Relaxed point defects in Er6NiI10 (P-1)

Each is one defect in a periodic cell, named by the atoms that it adds and removes. Nearby atoms may have rearranged, and its site needn't be the most stable one. Unless it was free, the lattice is the bulk crystal's, which may come from another functional.

One interstitial Ni atom (Er18I30Ni4, charge -1, atomic moments summing to 0.7 μB), relaxed in r2SCAN+rVV10:
52
Lattice="-3.9275 -5.8785 -8.7512 -8.6437 -3.1824 8.7926 -9.9049 9.1091 -0.0052" pbc="T T T"
Er -14.837 2.137 -6.672
I -10.143 -2.573 -6.315
I -6.615 -4.596 -5.633
I -12.58 2.547 -4.638
I -16.224 0.731 -4.13
I -8.754 0.685 -4.086
I -4.824 -1.259 -3.112
I -12.316 -1.25 -3.086
I -8.774 -3.271 -2.404
I -11.21 5.815 -2.408
Er -13.989 1.14 -2.076
Er -6.475 1.124 -2.078
I -12.608 -5.068 -1.593
I -15.016 4.042 -1.635
I -7.545 4.003 -1.63
Er -17.104 -0.613 -1.537
Er -9.582 -0.572 -1.394
Er -2.089 -0.586 -1.425
I -11.239 2.046 -0.819
I -3.74 2.029 -0.818
I -18.775 2.098 -0.838
Er -14.009 -2.26 -0.708
Er -6.494 -2.269 -0.722
Er -8.915 6.832 -0.742
Ni -15.016 0.03 0.009
Ni -7.492 0.019 0.013
Ni -0.015 -0.001 -0.01
Er -8.486 2.311 0.744
Er -13.555 -6.78 0.783
I -3.755 -2.02 0.839
Ni -17.582 0.339 0.768
Er -15.955 2.387 0.775
I -18.8 -2.025 0.875
I -11.253 -2.001 0.86
Er -12.92 0.617 1.44
Er -5.402 0.603 1.431
Er -20.378 0.645 1.478
I -7.474 -3.974 1.641
I -9.882 5.103 1.619
I -14.942 -3.989 1.659
Er -8.508 -1.077 2.107
Er -15.976 -1.114 2.171
I -11.287 -5.75 2.461
I -13.653 3.324 2.467
I -10.16 1.306 3.127
I -17.662 1.35 3.246
I -6.239 -0.671 4.112
I -13.697 -0.643 4.159
I -9.893 -2.497 4.676
I -15.901 4.626 5.624
I -12.327 2.536 6.378
Er -7.629 -2.084 6.708

One interstitial I atom (Er18I31Ni3, charge -1), relaxed in r2SCAN+rVV10:
52
Lattice="-3.9275 -5.8785 -8.7512 -8.6437 -3.1824 8.7926 -9.9049 9.1091 -0.0052" pbc="T T T"
Ni -13.799 3.173 -8.672
Er -14.876 2.018 -6.631
I -10.218 -2.713 -6.325
I -6.668 -4.748 -5.631
I -12.741 2.61 -4.562
I -16.267 0.613 -4.025
I -9.178 1.535 -3.791
I -7.785 -1.701 -3.693
I -12.368 -1.325 -3.049
I -4.449 -1.316 -2.961
I -11.076 5.717 -2.345
Er -6.603 0.884 -2.197
Er -14.016 1.068 -2.004
I -15.121 3.968 -1.653
I -12.848 -5.19 -1.586
Er -9.634 -0.705 -1.474
I -7.356 4.004 -1.45
I -9.36 -3.753 -1.346
Er -2.009 -0.661 -1.34
Er -17.095 -0.645 -1.312
Er -6.653 -2.388 -0.86
I -3.791 1.93 -0.799
I -18.713 1.89 -0.732
I -11.326 1.977 -0.716
Er -8.852 6.75 -0.653
Er -14.031 -2.298 -0.61
Ni -7.558 -0.09 -0.004
Ni -15.033 -0.004 0.11
Er -8.521 2.192 0.708
Er -13.62 -6.852 0.837
Er -15.983 2.328 0.785
I -3.768 -2.111 0.851
I -18.752 -2.028 1.02
I -11.407 -1.959 1.055
Er -5.462 0.474 1.38
Er -20.413 0.607 1.547
Er -12.951 0.606 1.542
I -15.036 -3.981 1.704
I -9.862 5.039 1.697
I -7.207 -3.957 1.816
Er -8.531 -1.186 2.089
Er -16.085 -1.041 2.238
I -11.321 -5.76 2.429
I -13.703 3.306 2.505
I -17.687 1.471 3.131
I -10.167 1.223 3.162
I -13.795 -0.694 4.219
I -6.298 -0.641 4.168
I -9.81 -2.614 4.723
I -15.865 4.596 5.742
I -12.354 2.566 6.41
Er -7.616 -2.115 6.77

Er in place of one Ni atom (Er19I30Ni2, charge +1, atomic moments summing to 1.6 μB), loosely relaxed in r2SCAN+rVV10:
51
Lattice="-3.9275 -5.8785 -8.7512 -8.6437 -3.1824 8.7926 -9.9049 9.1091 -0.0052" pbc="T T T"
Er -14.719 2.067 -6.69
I -10.11 -2.596 -6.349
I -6.482 -4.635 -5.746
I -12.612 2.377 -4.511
I -16.298 0.737 -4.056
I -8.768 0.681 -4.111
I -4.812 -1.32 -3.114
I -12.368 -1.245 -3.084
I -11.401 5.711 -2.69
I -8.768 -3.323 -2.42
Er -6.447 1.035 -2.146
Er -14.038 1.12 -2.021
I -12.659 -4.904 -1.633
I -7.344 3.941 -1.581
I -15.065 4.002 -1.608
Er -1.952 -0.617 -1.515
Er -9.565 -0.611 -1.441
Er -17.158 -0.49 -1.319
I -3.634 1.983 -0.925
Er -9.204 6.177 -0.888
I -11.224 2.02 -0.809
Er -6.48 -2.328 -0.739
Er -14.089 -2.233 -0.711
I -18.997 2.03 -0.549
Er -21.476 -0.067 -0.205
Ni -7.454 -0.022 -0.033
Ni -15.046 0.049 0.069
Er -13.462 -6.766 0.695
I -3.633 -2.014 0.767
I -11.272 -1.946 0.79
Er -8.451 2.238 0.754
Er -15.982 2.354 0.789
I -18.989 -1.728 1.017
Er -5.325 0.61 1.328
Er -12.918 0.628 1.468
I -15.064 -3.993 1.597
I -7.427 -3.981 1.685
I -9.933 4.958 1.702
Er -16.032 -1.099 2.135
Er -8.477 -1.099 2.052
Er -20.175 1.071 2.314
I -11.431 -5.437 2.445
I -13.696 3.334 2.47
I -10.143 1.248 3.139
I -17.363 1.419 3.393
I -6.095 -0.648 4.008
I -13.721 -0.705 4.112
I -10.041 -2.53 4.506
I -16.104 4.751 5.914
Er -7.851 -1.682 6.194
I -12.474 2.697 6.378

Er in place of one Ni atom (Er19I30Ni2, charge +3), relaxed in r2SCAN+rVV10:
51
Lattice="-3.9275 -5.8785 -8.7512 -8.6437 -3.1824 8.7926 -9.9049 9.1091 -0.0052" pbc="T T T"
I -10.116 -2.573 -6.352
Er -14.957 1.973 -6.424
I -6.57 -4.612 -5.647
I -12.62 2.553 -4.629
I -8.74 0.683 -4.105
I -16.251 0.691 -4.039
I -4.846 -1.312 -3.179
I -12.326 -1.244 -3.104
I -8.801 -3.296 -2.432
I -11.151 5.82 -2.444
Er -6.482 1.093 -2.113
Er -13.952 1.136 -2.036
I -12.617 -5.073 -1.605
Er -2.306 -0.663 -1.648
I -15.021 4.011 -1.635
I -7.531 3.997 -1.648
Er -9.613 -0.598 -1.442
Er -17.088 -0.583 -1.344
I -3.703 2.024 -0.905
Er -6.53 -2.338 -0.754
I -18.752 2.061 -0.751
I -11.216 2.057 -0.825
Er -8.803 6.592 -0.794
Er -13.987 -2.26 -0.728
Ni -7.487 0.003 -0.018
Er -0.007 0.004 -0.001
Ni -14.982 0.044 0.051
Er -13.668 -6.525 0.836
I -3.711 -2.017 0.779
Er -8.486 2.309 0.759
Er -15.939 2.382 0.785
I -18.761 -1.979 0.933
I -11.261 -2.011 0.857
Er -5.381 0.628 1.376
Er -12.857 0.646 1.475
I -9.859 5.119 1.637
I -7.443 -3.967 1.667
I -14.941 -3.943 1.682
Er -20.172 0.697 1.665
Er -8.518 -1.09 2.067
Er -15.992 -1.042 2.146
I -11.31 -5.775 2.473
I -13.673 3.341 2.463
I -10.145 1.291 3.138
I -17.63 1.357 3.203
I -13.734 -0.632 4.135
I -6.217 -0.649 4.073
I -9.848 -2.506 4.663
I -15.894 4.655 5.681
I -12.355 2.619 6.385
Er -7.506 -1.933 6.46

Er in place of one Ni atom (Er19I30Ni2, charge -1), loosely relaxed in r2SCAN+rVV10:
51
Lattice="-3.9275 -5.8785 -8.7512 -8.6437 -3.1824 8.7926 -9.9049 9.1091 -0.0052" pbc="T T T"
Er -14.69 2.117 -6.763
I -10.107 -2.57 -6.356
I -6.506 -4.611 -5.722
I -12.63 2.465 -4.495
I -16.297 0.732 -4.058
I -8.765 0.681 -4.093
I -4.812 -1.319 -3.102
I -12.352 -1.225 -3.076
I -11.358 5.689 -2.54
I -8.752 -3.299 -2.399
Er -6.422 1.049 -2.123
Er -14.046 1.134 -2.045
I -12.666 -4.894 -1.619
I -7.386 3.928 -1.624
I -15.071 4.014 -1.58
Er -1.9 -0.607 -1.463
Er -9.554 -0.596 -1.404
Er -17.157 -0.508 -1.355
I -3.654 1.99 -0.92
I -11.234 2.01 -0.804
Er -9.119 6.263 -0.798
Er -6.455 -2.296 -0.703
Er -14.075 -2.234 -0.703
I -18.93 2.014 -0.65
Er -21.544 -0.094 -0.24
Ni -7.451 -0.001 -0.01
Ni -15.052 0.045 0.052
Er -13.419 -6.864 0.673
Er -8.457 2.272 0.745
I -3.665 -2.004 0.789
I -11.272 -1.946 0.821
Er -16.038 2.322 0.772
I -18.954 -1.795 0.937
Er -5.302 0.622 1.342
Er -12.946 0.635 1.449
I -15.037 -3.966 1.615
I -7.46 -3.987 1.674
I -9.955 4.953 1.734
Er -16.064 -1.103 2.11
Er -8.462 -1.09 2.089
Er -20.277 0.947 2.062
I -11.415 -5.516 2.508
I -13.745 3.326 2.465
I -10.142 1.252 3.138
I -17.462 1.388 3.334
I -6.11 -0.611 4.021
I -13.742 -0.697 4.092
I -10.004 -2.512 4.529
I -16.073 4.737 5.867
Er -7.798 -1.696 6.287
I -12.446 2.673 6.364

Er in place of one Ni atom (Er19I30Ni2, charge +2, atomic moments summing to 2.5 μB), loosely relaxed in r2SCAN+rVV10:
51
Lattice="-3.9275 -5.8785 -8.7512 -8.6437 -3.1824 8.7926 -9.9049 9.1091 -0.0052" pbc="T T T"
Er -14.763 2.062 -6.673
I -10.104 -2.612 -6.347
I -6.491 -4.636 -5.734
I -12.628 2.34 -4.514
I -16.307 0.735 -4.055
I -8.764 0.691 -4.112
I -4.791 -1.328 -3.122
I -12.371 -1.242 -3.084
I -11.426 5.72 -2.768
I -8.769 -3.324 -2.432
Er -6.438 1.02 -2.168
Er -14.053 1.12 -2.014
I -12.674 -4.887 -1.616
I -7.254 3.937 -1.563
I -15.066 4.006 -1.624
Er -9.568 -0.61 -1.461
Er -1.983 -0.602 -1.497
Er -17.18 -0.482 -1.31
I -3.626 1.985 -0.934
Er -9.252 5.979 -0.899
Er -6.486 -2.344 -0.759
I -11.215 2.034 -0.82
Er -14.106 -2.218 -0.716
I -19.04 2.041 -0.511
Er -21.41 -0.106 -0.179
Ni -7.449 -0.027 -0.052
Ni -15.058 0.055 0.075
Er -13.493 -6.776 0.711
I -3.632 -2.029 0.746
I -11.273 -1.927 0.776
Er -8.443 2.229 0.754
Er -15.967 2.37 0.787
I -18.991 -1.708 1.064
Er -5.323 0.611 1.304
Er -12.911 0.639 1.467
I -15.084 -4.001 1.58
I -7.425 -3.986 1.675
I -9.939 4.944 1.748
Er -8.477 -1.107 2.02
Er -16.02 -1.098 2.145
I -11.46 -5.377 2.41
Er -20.15 1.169 2.498
I -13.689 3.341 2.468
I -10.128 1.241 3.141
I -17.298 1.434 3.412
I -6.039 -0.693 3.961
I -13.697 -0.713 4.103
I -10.014 -2.518 4.519
I -16.212 4.721 5.924
Er -7.807 -1.573 6.125
I -12.489 2.717 6.374

Er in place of one I atom (Er19I29Ni3, charge +2), relaxed in r2SCAN+rVV10:
51
Lattice="-3.9275 -5.8785 -8.7512 -8.6437 -3.1824 8.7926 -9.9049 9.1091 -0.0052" pbc="T T T"
Er -14.885 2.159 -6.634
I -10.162 -2.547 -6.287
I -6.628 -4.55 -5.622
I -12.654 2.733 -4.634
I -8.762 0.633 -4.095
I -16.246 0.744 -4.059
I -12.317 -1.136 -3.151
I -4.901 -1.246 -3.099
I -11.209 5.879 -2.464
I -8.863 -3.296 -2.427
Er -13.976 1.216 -2.067
Er -6.565 1.152 -2.09
I -12.434 -4.989 -1.569
I -7.551 4.035 -1.623
I -15.121 4.076 -1.563
Er -17.005 -0.612 -1.397
Er -2.145 -0.568 -1.432
Er -9.751 -0.483 -1.328
I -18.755 2.122 -0.786
I -3.805 2.062 -0.819
I -11.266 2.187 -0.802
Er -13.834 -2.155 -0.674
Er -6.532 -2.208 -0.711
Er -8.948 6.822 -0.738
Ni -14.948 0.045 0.038
Ni -0.032 0.021 -0.005
Ni -7.563 0.071 0.021
Er -10.242 -3.73 0.21
Er -13.63 -6.788 0.751
Er -15.943 2.279 0.802
Er -8.524 2.425 0.776
I -18.736 -1.989 0.865
I -3.808 -1.999 0.853
Er -20.389 0.603 1.438
Er -12.848 0.601 1.456
Er -5.444 0.641 1.471
I -14.845 -3.936 1.638
I -7.55 -3.985 1.693
I -9.892 5.179 1.662
Er -15.976 -1.096 2.14
Er -8.628 -0.96 2.091
I -11.239 -5.614 2.407
I -13.709 3.329 2.455
I -17.686 1.285 3.139
I -10.205 1.387 3.144
I -6.259 -0.736 4.088
I -13.744 -0.62 4.156
I -9.976 -2.371 4.703
I -15.853 4.612 5.685
I -12.193 2.61 6.389
Er -7.627 -2.144 6.658

Er in place of one I atom (Er19I29Ni3, charge +4), loosely relaxed in r2SCAN+rVV10:
51
Lattice="-3.9275 -5.8785 -8.7512 -8.6437 -3.1824 8.7926 -9.9049 9.1091 -0.0052" pbc="T T T"
Er -14.886 2.144 -6.659
I -10.145 -2.566 -6.284
I -6.615 -4.559 -5.623
I -12.616 2.704 -4.662
I -8.788 0.603 -4.077
I -16.238 0.726 -4.055
I -12.362 -1.159 -3.152
I -4.92 -1.286 -3.104
I -11.221 5.847 -2.484
I -8.871 -3.282 -2.434
Er -13.913 1.258 -2.178
Er -6.576 1.112 -2.078
I -12.464 -4.995 -1.551
I -15.12 3.997 -1.562
I -7.54 3.995 -1.627
Er -17.074 -0.708 -1.482
Er -2.16 -0.603 -1.45
Er -9.753 -0.484 -1.334
I -18.707 2.035 -0.818
I -3.825 2.028 -0.821
I -11.274 2.169 -0.781
Er -8.96 6.774 -0.76
Er -6.521 -2.257 -0.714
Er -13.841 -2.071 -0.631
Ni -14.932 0.036 0.043
Ni -7.566 0.041 0.034
Ni -0.029 -0.012 -0.029
Er -10.245 -3.806 0.209
Er -13.635 -6.831 0.736
I -18.701 -2.03 0.836
I -3.815 -2.033 0.85
Er -15.936 2.176 0.754
Er -8.515 2.447 0.798
Er -20.386 0.564 1.408
Er -5.416 0.619 1.498
Er -12.761 0.679 1.548
I -14.82 -3.91 1.611
I -7.533 -4.026 1.677
I -9.898 5.155 1.662
Er -8.561 -0.975 2.142
Er -16.012 -1.179 2.246
I -11.249 -5.653 2.431
I -13.767 3.3 2.446
I -17.641 1.248 3.108
I -10.147 1.367 3.189
I -6.218 -0.764 4.099
I -13.735 -0.636 4.155
I -9.98 -2.41 4.675
I -15.861 4.577 5.657
I -12.13 2.605 6.383
Er -7.646 -2.172 6.63

Er in place of one I atom (Er19I29Ni3, charge -2, atomic moments summing to 1.3 μB), loosely relaxed in r2SCAN+rVV10:
51
Lattice="-3.9275 -5.8785 -8.7512 -8.6437 -3.1824 8.7926 -9.9049 9.1091 -0.0052" pbc="T T T"
Er -14.858 2.21 -6.677
I -10.207 -2.564 -6.357
I -6.625 -4.557 -5.64
I -12.605 2.654 -4.648
I -8.768 0.631 -4.101
I -16.231 0.759 -4.041
I -12.353 -1.164 -3.182
I -4.908 -1.295 -3.069
I -8.812 -3.311 -2.596
I -11.208 5.882 -2.459
Er -6.598 1.082 -2.063
Er -13.932 1.185 -2.038
I -12.547 -4.998 -1.632
I -7.563 4.024 -1.612
I -15.073 4.058 -1.56
Er -2.148 -0.546 -1.42
Er -16.949 -0.592 -1.341
Er -9.848 -0.698 -1.159
I -11.271 2.202 -0.893
I -3.806 2.026 -0.8
I -18.719 2.138 -0.799
Er -8.921 6.83 -0.75
Er -13.709 -2.195 -0.63
Er -6.701 -2.237 -0.646
Ni -7.577 0.072 0.028
Er -10.111 -3.975 0.082
Ni -14.883 0.025 0.065
Er -13.559 -6.802 0.74
Er -8.604 2.274 0.74
Er -15.89 2.274 0.802
I -18.729 -1.959 0.873
I -3.799 -1.986 0.859
Er -12.694 0.55 1.415
Er -20.417 0.677 1.42
Er -5.528 0.572 1.452
I -9.911 5.175 1.626
I -14.83 -3.968 1.651
I -7.448 -4.067 1.751
Er -8.845 -1.16 1.922
Er -15.925 -1.108 2.145
I -11.248 -5.604 2.494
I -13.637 3.294 2.462
I -17.647 1.275 3.147
I -10.171 1.354 3.223
I -6.397 -0.741 4.063
I -13.711 -0.63 4.154
I -9.97 -2.471 4.7
I -15.809 4.654 5.707
I -12.185 2.625 6.443
Er -7.638 -2.072 6.668
Ni -8.645 -3.189 8.747

Er in place of one I atom (Er19I29Ni3, charge -4, atomic moments summing to 1.3 μB), loosely relaxed in r2SCAN+rVV10:
51
Lattice="-3.9275 -5.8785 -8.7512 -8.6437 -3.1824 8.7926 -9.9049 9.1091 -0.0052" pbc="T T T"
Er -14.812 2.208 -6.66
I -10.264 -2.624 -6.369
I -6.614 -4.553 -5.661
I -12.59 2.682 -4.663
I -8.777 0.641 -4.096
I -16.203 0.735 -4.054
I -12.367 -1.183 -3.207
I -4.926 -1.309 -3.052
I -8.867 -3.263 -2.672
I -11.131 5.916 -2.448
Er -6.626 1.051 -2.047
Er -13.945 1.169 -2.032
I -12.614 -4.966 -1.662
I -7.555 4.003 -1.583
I -15.054 4.08 -1.565
Er -2.096 -0.528 -1.407
Er -17.053 -0.525 -1.268
Er -9.934 -0.763 -1.117
I -18.588 2.218 -0.904
I -11.281 2.218 -0.931
I -3.819 2.004 -0.784
Er -8.823 6.93 -0.726
Er -6.775 -2.296 -0.649
Er -13.717 -2.164 -0.614
Er -10.068 -4.25 0.013
Ni -7.614 0.014 0.017
Ni -0.021 0.008 -0.009
Ni -14.887 0.049 0.084
Er -13.485 -6.752 0.727
Er -8.679 2.191 0.726
I -3.788 -1.977 0.843
Er -15.9 2.29 0.803
I -18.697 -2.026 0.946
Er -20.318 0.753 1.294
Er -5.574 0.52 1.437
Er -12.67 0.563 1.404
I -9.896 5.176 1.586
I -14.86 -3.954 1.651
I -7.445 -4.072 1.803
Er -8.933 -1.191 1.897
Er -15.93 -1.073 2.141
I -13.615 3.308 2.448
I -11.266 -5.598 2.548
I -17.648 1.303 3.159
I -10.182 1.359 3.263
I -6.423 -0.756 4.055
I -13.719 -0.625 4.165
I -9.938 -2.452 4.729
I -15.783 4.647 5.658
I -12.211 2.681 6.476
Er -7.545 -2.023 6.782

Er in place of one I atom (Er19I29Ni3, charge +3, atomic moments summing to 0.8 μB), loosely relaxed in r2SCAN+rVV10:
51
Lattice="-3.9275 -5.8785 -8.7512 -8.6437 -3.1824 8.7926 -9.9049 9.1091 -0.0052" pbc="T T T"
Er -14.886 2.169 -6.64
I -10.158 -2.551 -6.295
I -6.627 -4.535 -5.624
I -12.643 2.734 -4.642
I -8.772 0.628 -4.081
I -16.244 0.757 -4.047
I -4.907 -1.251 -3.101
I -12.343 -1.143 -3.148
I -11.221 5.878 -2.465
I -8.85 -3.262 -2.444
Er -6.569 1.149 -2.088
Er -13.947 1.242 -2.111
I -12.46 -4.976 -1.563
I -7.553 4.027 -1.62
I -15.115 4.056 -1.565
Er -17.022 -0.654 -1.433
Er -2.153 -0.565 -1.438
Er -9.758 -0.479 -1.323
I -18.733 2.08 -0.802
I -3.822 2.061 -0.815
I -11.271 2.186 -0.796
Er -6.516 -2.221 -0.711
Er -13.86 -2.121 -0.662
Er -8.956 6.813 -0.743
Ni -14.949 0.06 0.045
Ni -7.565 0.068 0.023
Er -10.222 -3.784 0.198
Er -13.639 -6.799 0.743
Er -15.942 2.273 0.793
Er -8.53 2.444 0.787
I -18.719 -1.993 0.852
I -3.809 -1.998 0.858
Er -20.393 0.594 1.432
Er -5.434 0.638 1.485
Er -12.83 0.664 1.497
I -14.834 -3.921 1.628
I -7.533 -3.974 1.707
I -9.898 5.181 1.665
Er -8.597 -0.952 2.112
Er -15.994 -1.124 2.187
I -11.257 -5.614 2.429
I -13.736 3.34 2.464
I -17.67 1.278 3.125
I -10.188 1.382 3.158
I -6.249 -0.747 4.088
I -13.744 -0.618 4.15
I -9.979 -2.371 4.688
I -15.852 4.617 5.687
I -12.176 2.61 6.376
Er -7.645 -2.144 6.646
Ni -8.676 -3.164 8.78

Er in place of one I atom (Er19I29Ni3, charge +1, atomic moments summing to 0.7 μB), loosely relaxed in r2SCAN+rVV10:
51
Lattice="-3.9275 -5.8785 -8.7512 -8.6437 -3.1824 8.7926 -9.9049 9.1091 -0.0052" pbc="T T T"
Er -14.882 2.169 -6.649
I -10.156 -2.538 -6.309
I -6.621 -4.544 -5.63
I -12.659 2.728 -4.638
I -8.756 0.638 -4.089
I -16.249 0.759 -4.053
I -12.326 -1.129 -3.155
I -4.888 -1.251 -3.085
I -8.844 -3.273 -2.464
I -11.214 5.884 -2.454
Er -13.972 1.214 -2.055
Er -6.559 1.156 -2.084
I -12.495 -4.98 -1.591
I -15.118 4.075 -1.554
I -7.555 4.057 -1.622
Er -16.989 -0.601 -1.384
Er -2.146 -0.555 -1.422
Er -9.743 -0.523 -1.272
I -18.761 2.127 -0.788
I -3.789 2.067 -0.821
I -11.267 2.181 -0.82
Er -13.811 -2.153 -0.667
Er -6.565 -2.178 -0.672
Er -8.942 6.83 -0.736
Ni -14.942 0.049 0.046
Ni -7.551 0.104 0.019
Er -10.215 -3.812 0.198
Er -13.635 -6.785 0.738
Er -15.939 2.287 0.81
Er -8.525 2.388 0.759
I -18.73 -1.978 0.863
I -3.796 -1.988 0.863
Er -20.392 0.609 1.435
Er -12.816 0.581 1.438
Er -5.47 0.63 1.457
I -14.837 -3.937 1.638
I -7.518 -3.998 1.718
I -9.894 5.183 1.657
Er -8.691 -1.02 2.009
Er -15.966 -1.098 2.142
I -11.272 -5.636 2.457
I -13.686 3.318 2.452
I -17.683 1.279 3.144
I -10.195 1.378 3.151
I -6.32 -0.723 4.085
I -13.737 -0.618 4.149
I -9.982 -2.395 4.704
I -15.842 4.642 5.696
I -12.197 2.625 6.404
Er -7.642 -2.119 6.65
Ni -8.667 -3.154 8.783

Er in place of one I atom (Er19I29Ni3, charge -1, atomic moments summing to 2.1 μB), loosely relaxed in r2SCAN+rVV10:
51
Lattice="-3.9275 -5.8785 -8.7512 -8.6437 -3.1824 8.7926 -9.9049 9.1091 -0.0052" pbc="T T T"
Er -14.874 2.179 -6.668
I -10.209 -2.576 -6.353
I -6.638 -4.571 -5.641
I -12.624 2.662 -4.657
I -8.766 0.631 -4.107
I -16.237 0.756 -4.04
I -12.355 -1.164 -3.195
I -4.882 -1.279 -3.101
I -8.798 -3.292 -2.543
I -11.203 5.881 -2.466
Er -6.601 1.081 -2.066
Er -13.932 1.178 -2.048
I -12.509 -5.007 -1.604
I -15.067 4.048 -1.576
I -7.565 4.015 -1.604
Er -16.941 -0.609 -1.355
Er -2.15 -0.561 -1.412
Er -9.855 -0.637 -1.214
I -11.277 2.215 -0.886
I -3.812 2.024 -0.809
I -18.741 2.138 -0.784
Er -6.597 -2.236 -0.695
Er -8.929 6.821 -0.74
Er -13.716 -2.185 -0.638
Ni -7.59 0.021 0.023
Er -10.15 -3.83 0.145
Ni -14.888 0.031 0.062
Er -13.592 -6.802 0.738
Er -8.6 2.263 0.744
Er -15.891 2.278 0.802
I -18.72 -1.965 0.871
I -3.798 -2 0.864
Er -12.701 0.543 1.421
Er -20.409 0.645 1.428
Er -5.523 0.572 1.442
I -14.833 -3.967 1.648
I -9.906 5.163 1.633
I -7.445 -4.022 1.701
Er -8.835 -1.135 1.985
Er -15.922 -1.106 2.148
I -11.249 -5.633 2.463
I -13.642 3.289 2.461
I -17.647 1.276 3.141
I -10.175 1.365 3.23
I -6.385 -0.743 4.067
I -13.716 -0.63 4.16
I -9.987 -2.46 4.72
I -15.813 4.638 5.704
I -12.178 2.605 6.448
Er -7.646 -2.112 6.655
Ni -8.651 -3.185 8.766

Er in place of one I atom (Er19I29Ni3, charge -3, atomic moments summing to 1.9 μB), loosely relaxed in r2SCAN+rVV10:
51
Lattice="-3.9275 -5.8785 -8.7512 -8.6437 -3.1824 8.7926 -9.9049 9.1091 -0.0052" pbc="T T T"
Er -14.825 2.209 -6.664
I -10.223 -2.601 -6.36
I -6.617 -4.557 -5.646
I -12.606 2.701 -4.655
I -8.785 0.637 -4.09
I -16.204 0.734 -4.053
I -12.364 -1.174 -3.198
I -4.912 -1.305 -3.062
I -8.834 -3.276 -2.635
I -11.155 5.894 -2.436
Er -6.614 1.056 -2.057
Er -13.943 1.173 -2.041
I -12.57 -4.979 -1.644
I -7.553 4.014 -1.598
I -15.063 4.069 -1.558
Er -2.117 -0.54 -1.41
Er -17.026 -0.556 -1.304
Er -9.9 -0.77 -1.127
I -18.649 2.21 -0.869
I -11.269 2.186 -0.901
I -3.813 2.016 -0.804
Er -8.855 6.913 -0.73
Er -6.727 -2.273 -0.644
Er -13.733 -2.179 -0.629
Ni -7.601 0.04 0.025
Er -10.078 -4.104 0.055
Ni -14.903 0.041 0.069
Er -13.539 -6.758 0.737
Er -8.622 2.244 0.731
Er -15.91 2.287 0.806
I -18.707 -2.006 0.923
I -3.784 -1.985 0.854
Er -20.346 0.719 1.335
Er -12.71 0.547 1.405
Er -5.54 0.538 1.436
I -14.874 -3.954 1.645
I -9.899 5.178 1.601
I -7.449 -4.072 1.785
Er -8.861 -1.187 1.922
Er -15.941 -1.084 2.143
I -11.268 -5.606 2.516
I -13.629 3.295 2.45
I -17.658 1.292 3.157
I -10.181 1.342 3.224
I -6.402 -0.748 4.06
I -13.719 -0.635 4.157
I -9.952 -2.451 4.723
I -15.788 4.646 5.668
I -12.204 2.649 6.457
Er -7.584 -2.059 6.724
Ni -8.664 -3.157 8.773

Ni in place of one Er atom (Er17I30Ni4, charge +1), loosely relaxed in r2SCAN+rVV10:
51
Lattice="-3.9275 -5.8785 -8.7512 -8.6437 -3.1824 8.7926 -9.9049 9.1091 -0.0052" pbc="T T T"
Ni -12.857 3.798 -7.046
Er -14.801 2.107 -6.49
I -10.109 -2.566 -6.345
I -6.615 -4.634 -5.641
I -12.534 2.526 -4.637
I -16.241 0.657 -4.091
I -8.723 0.705 -4.092
I -4.838 -1.278 -3.178
I -12.31 -1.288 -3.084
I -8.758 -3.278 -2.44
I -11.065 5.791 -2.418
Er -6.45 1.147 -2.111
Er -13.961 1.152 -2.12
Er -2.157 -0.683 -1.62
I -14.995 4.024 -1.624
I -7.463 4.037 -1.575
I -12.582 -5.142 -1.518
Er -17.126 -0.569 -1.355
Er -9.574 -0.593 -1.446
I -3.639 1.971 -0.852
Er -6.483 -2.291 -0.766
I -11.2 2.032 -0.837
I -18.685 2.054 -0.842
Er -14.007 -2.257 -0.714
Er -8.845 6.851 -0.681
Ni -14.96 0.029 0.015
Ni -7.468 0.017 -0.022
Er -8.457 2.308 0.737
I -3.678 -1.985 0.777
Er -15.975 2.319 0.768
Er -13.472 -6.767 0.903
I -11.236 -2.022 0.851
I -18.763 -1.861 0.921
Er -5.382 0.615 1.409
Er -12.85 0.64 1.457
I -7.428 -3.967 1.617
I -9.856 5.163 1.617
I -14.868 -3.98 1.666
Er -16.004 -1.061 2.141
Er -8.488 -1.1 2.066
I -13.631 3.355 2.374
I -11.172 -6.051 2.526
I -10.124 1.3 3.122
I -17.352 1.372 3.247
I -13.659 -0.68 4.115
I -6.232 -0.686 4.085
I -9.792 -2.507 4.677
I -15.913 4.664 5.701
I -12.335 2.618 6.36
Er -7.531 -2.033 6.701
Ni -8.719 -3.245 8.653

Ni in place of one Er atom (Er17I30Ni4, charge -1, atomic moments summing to 1.8 μB), loosely relaxed in r2SCAN+rVV10:
51
Lattice="-3.9275 -5.8785 -8.7512 -8.6437 -3.1824 8.7926 -9.9049 9.1091 -0.0052" pbc="T T T"
Er -14.779 2.162 -6.622
I -10.175 -2.562 -6.326
I -6.585 -4.561 -5.647
I -12.484 2.625 -4.736
I -8.77 0.7 -4.08
I -16.015 0.733 -4.038
I -4.814 -1.238 -3.106
I -12.357 -1.128 -3.078
I -8.829 -3.237 -2.401
I -11.17 5.836 -2.434
Er -6.5 1.119 -2.068
Ni -14.426 0.232 -1.946
I -12.604 -5.044 -1.622
I -7.534 4.019 -1.626
I -15.047 4.094 -1.597
Er -16.985 -0.503 -1.485
Er -2.078 -0.584 -1.408
Er -9.634 -0.54 -1.389
I -18.671 2.081 -0.875
Er -13.966 -2.197 -0.773
I -11.263 2.036 -0.792
I -3.741 2.039 -0.834
Er -8.897 6.845 -0.755
Er -6.503 -2.31 -0.734
Ni -12.554 -9.038 0.028
Ni -7.503 0.014 0.016
Ni -15.017 0 0.21
Er -15.922 2.334 0.659
Er -8.543 2.3 0.729
Er -13.547 -6.752 0.755
I -18.688 -1.951 0.814
I -11.277 -2.003 0.88
I -3.733 -1.985 0.88
Er -12.887 0.623 1.415
Er -5.416 0.619 1.427
Er -20.348 0.665 1.44
I -14.935 -3.934 1.64
I -9.856 5.136 1.602
I -7.475 -3.971 1.664
Er -8.499 -1.083 2.107
Er -16.032 -1.095 2.212
I -11.258 -5.72 2.396
I -13.713 3.301 2.439
I -17.604 1.375 3.096
I -10.18 1.292 3.155
I -6.226 -0.662 4.119
I -13.737 -0.621 4.143
I -9.901 -2.495 4.682
I -15.847 4.676 5.645
I -12.376 2.587 6.432
Er -7.631 -2.066 6.683
